Relaxed structures from a DFT study of the aqueous equilibrium [SiF4(OH)2]²⁻ + HF ⇌ [SiF5(OH)]²⁻ + H2O

They can include metastable forms and fragments. Learned potentials proposed many of the starting structures.

A dissolved species (5 F, 1 H, 1 O and 1 Si atoms, charge -2, singlet), relaxed in B3LYP-D4 in a continuum of water:
8
pbc="F F F"
Si 0.122 0.135 0.203
F 0.792 1.51 1.004
F -1.387 0.501 0.961
F 1.675 -0.131 -0.51
F 0.559 -0.85 1.535
F -0.311 1.143 -1.132
O -0.552 -1.275 -0.597
H -0.898 -1.032 -1.465

A dissolved species with 12 outer waters (5 F, 25 H, 13 O and 1 Si atoms, charge -2, singlet), relaxed in B3LYP-D4 in a continuum of water:
44
pbc="F F F"
Si 0.676 0.63 1.188
F 1.514 1.864 0.382
F 1.189 -0.511 0.002
F -0.094 -0.627 2.057
F 2.146 0.245 2.056
F 0.289 1.719 2.474
O -0.805 0.975 0.344
H -0.672 1.354 -0.553
O -2.514 -1.043 -0.253
H -1.908 -0.307 0.027
H -2.062 -1.846 0.091
O 0.766 -1.37 -2.474
H 0.87 -1.02 -1.56
H -0.175 -1.182 -2.697
O -0.704 1.865 -2.311
H -1.199 1.071 -2.606
H 0.202 1.717 -2.662
O -2.882 2.338 1.333
H -2.135 1.805 0.94
H -3.655 2.164 0.776
O -0.889 -3.014 0.909
H -0.3 -3.314 0.179
H -0.445 -2.241 1.31
O 1.832 1.083 -3.272
H 1.936 1.166 -4.232
H 1.552 0.149 -3.124
O 0.676 -3.865 -1.25
H 0.711 -3.049 -1.805
H 0.185 -4.51 -1.781
O -1.88 -0.643 -2.828
H -2.218 -0.872 -1.917
H -2.529 -0.987 -3.459
O 4.521 0.252 0.663
H 3.656 0.278 1.121
H 4.293 0.183 -0.275
O -2.118 1.408 3.88
H -1.197 1.404 3.556
H -2.607 1.71 3.087
O 2.677 -2.435 2.484
H 3.6 -2.524 2.206
H 2.464 -1.494 2.322
O -0.81 4.218 1.907
H -1.671 3.835 1.65
H -0.286 3.42 2.116
